Relaxed structures: P4/nmm PbClF(001) on I4mm BaSrTi2O6(110) [perovskite (100)]

2 cells of PbClF(001) on 1 of BaSrTi2O6(110), with [1-10] along [1-11]; the film is strained by −3.0% and −3.5% in the plane and +4.5% along its normal. The learned potential PET-MAD placed the film on the substrate, for up to three pairs of terminations. DFT then relaxed up to 6 Å on each side of the interface, with the rest of the substrate held and the rest of the film rigid, and the same atoms of each slab alone.

The interface (5 Ba, 12 Cl, 12 F, 30 O, 12 Pb, 5 Sr and 10 Ti atoms), relaxed in r2SCAN+rVV10:
86
Lattice="5.5915 0 0 -0.0288 5.5914 0 0 0 53.76" pbc="T T F"
O 2.719 0.034 6.592
Ba 2.768 2.816 6.582
O 5.54 2.867 6.592
Sr 0 0.008 6.867
Ti 2.793 0.007 8.489
O 4.146 1.434 8.501
O 1.347 1.451 8.517
Ti -0.013 2.805 8.489
O 1.335 4.23 8.533
O 4.117 4.235 8.514
Ba 5.572 0.024 10.547
O 2.752 0.059 10.52
Sr 2.778 2.807 10.542
O 5.513 2.838 10.52
O 1.331 1.457 12.476
O 4.134 1.45 12.471
Ti -0.013 2.795 12.476
O 1.324 4.246 12.481
O 4.112 4.253 12.476
Ti 2.768 5.59 12.476
O 2.739 0.049 14.448
Sr 5.584 0.007 14.448
Ba 2.758 2.819 14.448
O 5.528 2.852 14.448
O 1.331 1.457 16.419
O 4.134 1.45 16.424
Ti -0.013 2.795 16.419
O 1.324 4.246 16.414
O 4.112 4.253 16.419
Ti 2.768 5.59 16.419
Ba 5.568 0.024 18.391
O 2.747 0.056 18.391
Sr 2.774 2.803 18.391
O 5.521 2.845 18.391
O 4.144 1.483 20.349
Ti 5.556 2.745 20.343
Ti 2.745 5.539 20.343
O 1.336 1.485 20.352
O 1.341 4.27 20.363
O 4.113 4.275 20.359
O 2.753 0.067 22.331
O 5.534 2.884 22.332
Ba 2.747 2.802 22.382
Sr 5.534 5.566 22.457
Ti 5.546 2.713 24.207
Ti 2.737 5.517 24.206
O 1.308 1.496 24.291
O 4.172 1.498 24.298
O 1.341 4.32 24.294
O 4.121 4.327 24.29
Cl 2.747 0.171 26.843
Cl 5.53 2.965 26.84
Pb 5.543 0.172 27.806
Pb 2.734 2.968 27.823
F 1.342 1.565 29.363
F 4.142 1.568 29.361
F 1.331 4.366 29.36
F 4.124 4.364 29.363
Pb 2.75 0.172 30.899
Pb 5.531 2.968 30.899
Cl 5.545 0.172 32.022
Cl 2.735 2.968 32.022
Cl 2.748 0.172 34.222
Cl 5.529 2.968 34.222
Pb 5.542 0.172 35.342
Pb 2.732 2.967 35.342
F 1.342 1.569 36.885
F 4.135 1.566 36.88
F 1.325 4.362 36.88
F 4.124 4.365 36.885
Pb 2.748 0.173 38.422
Pb 5.53 2.969 38.422
Cl 5.545 0.172 39.543
Cl 2.735 2.968 39.543
Cl 2.748 0.172 41.742
Cl 5.529 2.968 41.742
Pb 5.543 0.173 42.878
Pb 2.733 2.969 42.878
F 1.344 1.57 44.421
F 4.14 1.57 44.422
F 1.329 4.365 44.422
F 4.125 4.366 44.421
Pb 2.743 0.171 45.972
Pb 5.525 2.967 45.972
Cl 5.542 0.169 47.145
Cl 2.732 2.964 47.145

The strained slab of P4/nmm PbClF(001) alone (12 Cl, 12 F and 12 Pb atoms), relaxed in r2SCAN+rVV10:
36
Lattice="5.5915 0 0 -0.0288 5.5914 0 0 0 33.6" pbc="T T F"
Cl 2.752 0.18 6.568
Cl 5.533 2.974 6.568
Pb 5.544 0.179 7.737
Pb 2.735 2.976 7.736
F 1.342 1.579 9.273
F 4.139 1.578 9.271
F 1.328 4.373 9.269
F 4.125 4.373 9.277
Pb 2.747 0.18 10.81
Pb 5.531 2.975 10.811
Cl 5.545 0.179 11.942
Cl 2.735 2.975 11.942
Cl 2.748 0.179 14.141
Cl 5.529 2.975 14.141
Pb 5.542 0.179 15.261
Pb 2.732 2.975 15.261
F 1.342 1.576 16.805
F 4.135 1.573 16.799
F 1.325 4.369 16.799
F 4.124 4.372 16.805
Pb 2.748 0.18 18.342
Pb 5.53 2.976 18.342
Cl 5.545 0.179 19.462
Cl 2.735 2.975 19.462
Cl 2.748 0.179 21.662
Cl 5.529 2.975 21.662
Pb 5.542 0.18 22.798
Pb 2.732 2.976 22.798
F 1.344 1.577 24.341
F 4.139 1.577 24.341
F 1.329 4.373 24.341
F 4.125 4.373 24.341
Pb 2.743 0.178 25.892
Pb 5.524 2.974 25.892
Cl 5.542 0.176 27.065
Cl 2.732 2.971 27.065

The interface (5 Ba, 12 Cl, 12 F, 30 O, 12 Pb, 5 Sr and 10 Ti atoms), relaxed in r2SCAN+rVV10:
86
Lattice="5.5915 0 0 -0.0288 5.5914 0 0 0 56" pbc="T T F"
O 4.052 1.434 7.382
O 1.283 1.476 7.388
O 1.266 4.208 7.376
O 4.03 4.243 7.394
Ti 2.86 0.03 7.495
Ti 0.057 2.826 7.492
Sr 2.8 2.828 9.216
Ba 5.584 0.033 9.295
O 2.732 0.042 9.353
O 5.501 2.837 9.351
Ti 2.846 0.019 11.346
O 1.296 1.448 11.336
O 4.104 1.436 11.319
Ti 0.034 2.813 11.345
O 1.292 4.233 11.334
O 4.089 4.256 11.325
O 2.739 0.049 13.291
Sr 5.584 0.007 13.291
Ba 2.758 2.819 13.291
O 5.528 2.852 13.291
O 1.331 1.457 15.262
O 4.134 1.45 15.267
Ti -0.013 2.795 15.262
O 1.324 4.246 15.257
O 4.112 4.253 15.262
Ti 2.768 5.59 15.262
Ba 5.568 0.024 17.234
O 2.747 0.056 17.234
Sr 2.774 2.803 17.234
O 5.521 2.845 17.234
O 1.331 1.457 19.206
O 4.134 1.45 19.201
Ti -0.013 2.795 19.206
O 1.324 4.246 19.211
O 4.112 4.253 19.206
Ti 2.768 5.59 19.206
Sr 5.579 0.014 21.146
Ba 2.755 2.822 21.146
O 2.737 0.044 21.164
O 5.531 2.849 21.164
Ti 2.782 0.021 23.2
O 1.339 1.441 23.164
O 4.143 1.436 23.153
Ti 5.561 2.815 23.2
O 1.333 4.231 23.168
O 4.126 4.242 23.159
Sr 2.764 2.818 24.862
Ba 5.564 0.029 25.068
O 2.755 0.052 25.104
O 5.507 2.833 25.104
Cl 2.64 2.823 28.054
Cl 5.442 0.025 28.238
Pb 2.649 0.026 29.252
Pb 5.43 2.821 29.252
F 1.248 1.43 30.78
F 4.032 1.43 30.784
F 1.234 4.213 30.783
F 4.016 4.212 30.781
Pb 5.443 0.025 32.322
Pb 2.63 2.821 32.336
Cl 2.646 0.026 33.44
Cl 5.428 2.821 33.44
Cl 5.441 0.025 35.639
Cl 2.63 2.821 35.639
Pb 2.643 0.025 36.759
Pb 5.425 2.821 36.759
F 1.236 1.419 38.297
F 4.035 1.423 38.303
F 1.225 4.218 38.303
F 4.018 4.215 38.297
Pb 5.441 0.027 39.84
Pb 2.631 2.823 39.84
Cl 2.646 0.026 40.96
Cl 5.428 2.821 40.96
Cl 5.441 0.025 43.16
Cl 2.63 2.821 43.16
Pb 2.644 0.027 44.296
Pb 5.425 2.822 44.296
F 1.24 1.423 45.839
F 4.037 1.424 45.839
F 1.226 4.22 45.839
F 4.022 4.219 45.839
Pb 5.436 0.025 47.39
Pb 2.626 2.82 47.39
Cl 2.643 0.022 48.563
Cl 5.425 2.818 48.563
